Relaxed surfaces of Na2Si4O9 (P-1)

Miller indices refer to the conventional cell with roughly a = 4.8 Å, b = 7.5 Å, c = 11.7 Å, alpha = 71.4°, beta = 89.9°, gamma = 87.6°. A slab's termination, or an adsorbate's site, needn't be the most stable one. Unless it was free, the lattice is the bulk crystal's, which may come from another functional.

A (101) slab (12 Na, 54 O and 24 Si atoms), relaxed in r2SCAN+rVV10 with the first 30 atoms held:
90
Lattice="7.5429 0 0 3.5472 12.1881 0 0 0 27.8854" pbc="T T F"
O 4.552 9.98 11.818
O 3.944 1.752 12.072
Na 6.138 11.961 12.073
O 8.398 6.808 12.501
Si 2.357 7.055 12.858
Si 7.76 2.38 13.029
O 2.707 8.637 13.161
Na 7.702 9.086 13.205
O 0.559 0.77 13.254
O 6.165 2.515 13.329
Si 4.153 9.371 13.267
Si 4.568 2.463 13.388
O 4.041 3.978 13.528
O 5.301 8.318 13.695
O 1.103 3.397 13.817
O 7.026 11.134 14.068
O 2.827 6.213 14.19
O 4.088 10.553 14.358
Si 3.56 12.068 14.498
O 4.023 1.573 14.632
Si 3.975 5.16 14.618
O 9.507 12.016 14.556
Na 7.969 5.445 14.68
O 5.421 5.894 14.724
Si 7.912 12.151 14.856
Si 5.772 7.476 15.027
O 7.273 7.723 15.385
O 0.638 0.59 15.814
Na 1.99 2.57 15.812
O 3.576 4.551 16.068
O 4.927 12.03 7.454
O 3.302 3.781 7.55
Na 2.249 1.877 7.673
Na 7.066 11.2 8.29
O 8.092 9.094 8.362
O 5.785 4.394 8.478
O 10.332 10.622 8.468
Si 4.11 4.368 8.721
Si 4.262 11.394 8.698
Si 9.529 9.311 8.824
O 7.782 2.71 8.858
Si 7.259 4.233 8.976
O 3.84 5.937 9.126
O 5.21 10.228 9.331
O 3.309 0.903 9.64
O 8.135 5.288 9.656
O 2.725 8.233 9.731
O 0.388 0.241 9.943
Si 7.371 1.716 10.124
O 5.786 1.721 10.227
O 3.911 3.541 10.162
Si 3.825 7.098 10.202
Si 4.179 1.931 10.431
Na 7.661 7.371 10.383
O 5.258 7.83 10.368
Si 5.621 9.422 10.672
O 7.105 9.605 11.12
O 8.004 2.513 11.396
Na 1.951 4.431 11.486
O 3.35 6.532 11.644
O 4.778 7.999 16.242
Na 6.178 10.1 16.399
O 7.667 12.018 16.489
O 8.566 4.926 16.765
Si 2.508 5.109 17.213
Si 0.402 0.412 17.454
O 2.87 6.701 17.518
Na 8.011 7.16 17.503
O 6.339 0.622 17.658
Si 4.303 7.433 17.684
O 4.217 10.99 17.723
Si 4.754 0.627 17.761
O 4.194 2.102 17.942
O 1.272 1.44 18.246
O 5.403 6.298 18.154
O 7.537 9.243 18.229
O 2.918 4.303 18.554
O 4.288 8.594 18.76
Si 8.412 10.297 18.91
O 7.889 11.821 19.028
Si 6.142 5.22 19.062
Si 3.866 3.137 19.188
Si 4.018 10.163 19.164
O 5.339 3.909 19.418
O 9.887 10.137 19.407
O 7.579 5.437 19.524
Na 1.062 3.331 19.596
Na 2.332 0.466 20.212
O 4.826 10.75 20.335
O 3.201 2.5 20.431

A (-112) slab (16 Na, 72 O and 32 Si atoms), relaxed in r2SCAN+rVV10 with the first 54 atoms held:
120
Lattice="9.1304 0 0 -0.5638 12.5814 0 0 0 31.1743" pbc="T T F"
Na 0.029 4.398 12.188
Si 5.624 8.28 12.581
O 8.191 11.652 12.687
O 5.917 2.135 12.816
O 2.325 10.342 13.06
O 0.771 2.245 13.181
O 6.331 7.07 13.375
O 4.309 8.682 13.395
O 3.389 2.595 13.531
Si 7.277 10.645 13.456
Si 6.116 5.503 13.669
Na 0.263 7.684 13.781
Na 0.955 12.34 13.865
Si 4.797 1.94 13.977
O 7.524 4.848 14.116
Si 3.071 9.379 14.191
O 4.581 0.373 14.272
O 6.04 11.342 14.252
O 1.011 5.198 14.465
O 8.024 9.682 14.586
O 4.995 5.308 14.831
O 2.158 8.372 14.959
Si 4.724 11.744 15.066
Si 8.748 5.15 15.172
O 3.712 10.489 15.226
O 5.289 2.692 15.328
Na 1.753 3.045 15.459
Na 2.757 6.258 15.715
O 8.351 6.611 15.847
O 0.235 11.396 15.948
Si 4.893 4.154 16.002
Si 8.353 10.141 16.109
O 2.352 0.932 16.215
O 8.645 3.996 16.343
O 5.053 12.203 16.588
O 3.499 4.106 16.709
O -0.071 8.93 16.902
O 7.037 10.543 16.923
Si 0.875 12.505 16.983
O 6.117 4.456 17.059
Si -0.287 7.363 17.197
Na 2.991 9.545 17.309
Na 4.247 1.619 17.393
Si 7.525 3.801 17.505
O 1.121 6.709 17.643
Si 5.799 11.24 17.719
O 0.201 0.621 17.779
O 7.309 2.234 17.8
O 3.739 7.058 17.993
O 1.621 11.543 18.114
O 7.724 7.169 18.358
O 4.886 10.232 18.487
Si 8.016 1.023 18.593
Na 4.481 4.906 18.987
O 2.772 5.907 7.271
O 4.806 0.948 7.721
Na 5.063 11.476 7.877
Si 3.574 1.385 8.507
Si 3.076 6.448 8.659
O 3.044 2.857 8.821
O 4.095 7.733 8.841
O 2.633 0.27 9.123
O 5.655 9.92 9.361
O 1.683 7.034 9.499
O 3.604 5.323 9.816
Si 4.672 8.812 9.896
Si 3.41 3.768 10.138
O 0.13 0.393 10.154
Na 6.666 5.827 10.345
Si 1.623 0.071 10.427
Na 7.521 10.99 10.448
O 4.791 3.056 10.621
Si 0.784 7.287 10.727
O 3.408 9.513 10.71
O 1.257 11.045 10.745
O 7.449 3.431 11.055
O 5.347 7.806 11.062
O 2.281 3.531 11.307
O 8.733 6.452 11.256
Si 2.092 9.927 11.499
O 1.095 8.587 11.608
O 2.43 0.877 11.651
Si 6.022 3.314 11.66
Na 8.247 1.304 11.941
O 5.592 4.775 12.333
Si 2.154 2.309 12.432
O 6.647 9.529 12.436
Si 2.356 6.994 18.743
O 6.43 12.356 18.739
O 8.048 4.528 18.841
Na 5.394 7.999 19.233
Si 7.618 5.989 19.514
O 2.08 8.426 19.523
O 3.415 0.716 19.566
Si 1.854 11.958 19.676
O 4.907 2.851 19.918
O 2.23 5.773 19.867
O 8.294 1.497 20.112
O 6.191 5.873 20.119
Si 3.726 2.016 20.447
O 2.689 10.839 20.43
O 0.539 12.371 20.464
O 8.85 6.247 20.553
Si 2.887 9.232 20.748
Na 5.555 10.895 20.726
Na 6.975 3.476 20.829
Si 1.1 5.536 21.036
O 4.38 8.911 21.02
Si 8.969 0.491 21.278
O 0.906 3.98 21.358
O 2.827 2.269 21.675
O 7.422 11.965 21.813
O 1.877 9.033 22.051
O 0.415 1.57 22.334
O 1.466 6.446 22.353
Si 1.434 2.856 22.515
Si 0.936 7.918 22.667
Na 8.014 10.409 23.297
O -0.296 8.355 23.454
O 1.738 3.397 23.903

A (-113) slab (16 Na, 72 O and 32 Si atoms), relaxed in r2SCAN+rVV10 with the first 50 atoms held:
120
Lattice="9.1304 0 0 2.1643 14.8667 0 0 0 28.1079" pbc="T T F"
O 4.685 1.586 11.342
Si 10.635 13.173 11.641
Si 2.896 6.778 11.765
Si 3.292 1.708 12.04
Na 7.357 11.027 12.05
Si 4.549 9.283 12.054
Na 6.431 2.914 12.305
O 2.895 3.287 12.348
O 10.42 11.72 12.299
O 1.581 7.362 12.461
O 3.312 10.149 12.662
O 3.603 5.791 12.824
O 11.128 14.224 12.774
Na 7.591 14.598 12.818
Si 8.567 0.937 13.083
Na 6.666 6.484 13.073
Si 9.474 8.228 13.069
O 5.295 8.616 13.381
Si 1.996 10.733 13.357
O 3.189 0.864 13.452
Si 3.387 4.338 13.482
O 7.174 1.058 13.781
O 10.114 9.552 13.811
O 0.661 1.481 14.037
O 4.796 3.808 14.071
O 8.56 7.432 14.054
O 8.191 12.724 14.054
O 7.413 4.231 14.327
O 6.637 10.604 14.297
Si 2.069 0.951 14.626
O 2.267 4.425 14.656
O 2.325 11.54 14.727
Si 5.624 9.423 14.751
Si 6.02 4.352 15.025
Si 7.277 11.928 15.039
Na 10.085 13.672 15.035
Na 9.159 5.558 15.29
O 5.623 5.932 15.334
O 4.017 14.365 15.284
O 4.309 10.007 15.446
O 6.04 12.794 15.647
O 2.561 2.002 15.76
Na 8.155 2.376 15.803
O 6.331 8.435 15.809
Si 2.165 3.582 16.068
Na 9.394 9.129 16.058
Si 3.071 10.873 16.054
Si 4.724 13.378 16.342
Si 6.116 6.983 16.467
O 0.771 3.703 16.766
O 9.242 3.046 7.297
O 1.609 5.161 8.288
Si 9.514 4.066 8.393
O 3.225 7.41 8.351
O 6.459 10.503 8.393
O 8.406 12.417 8.379
O 4.489 13.922 8.656
Na 4.996 8.747 8.803
Si 7.924 10.809 8.812
O 8.188 4.966 8.935
O 8.819 9.419 8.868
Si 2.136 6.54 9.015
Na 4.108 0.318 9.297
O 0.182 0.642 9.468
Si 3.242 14.189 9.485
O 9.939 7.266 9.668
Na 5.247 11.9 9.661
O 0.842 3.287 9.876
Na 3.144 3.842 9.852
O 7.389 7.347 9.906
Si 7.41 5.747 10.04
Si 8.78 8.295 10.021
Si 8.211 12.867 9.978
O 8.365 11.285 10.375
Si 0.609 1.846 10.498
O 2.677 5.859 10.47
O 2.754 13.087 10.541
O 6.849 13.474 10.477
O 9.389 13.706 10.791
O 2.052 1.234 11.04
O 5.462 10.131 11.12
O 6.636 5.087 11.2
O 3.917 7.956 11.344
O 8.773 8.737 11.615
O 8.657 1.837 11.705
O 5.929 3.453 16.403
O 7.978 11.419 16.492
O 3.704 12.2 16.764
O 7.951 0.203 16.908
O 2.158 10.025 16.988
O 3.404 4.055 17.067
O 7.362 6.45 17.317
Si 4.847 3.443 17.609
O 9.902 6.682 17.631
O 4.866 7.069 17.567
O 4.943 14.297 17.638
O 8.386 8.871 17.733
Si 8.54 7.289 18.13
Si 7.971 11.861 18.087
Si 9.341 14.409 18.068
O 4.615 2.002 18.232
O 9.362 12.809 18.202
Na 2.312 1.447 18.256
Na 2.373 8.256 18.447
O 6.812 12.89 18.44
O 5.275 4.648 18.639
Si 4.378 5.967 18.623
Na 1.348 4.971 18.811
Si 5.485 13.616 19.093
O 6.399 0.323 19.172
O 7.932 10.737 19.24
Si 8.826 9.347 19.296
Na 2.624 11.408 19.305
O 3.132 6.234 19.452
Si 5.073 1.224 19.715
O 8.345 7.739 19.729
O 10.292 9.653 19.714
O 3.847 0.128 19.82
O 4.395 12.746 19.757
O 5.345 2.243 20.81
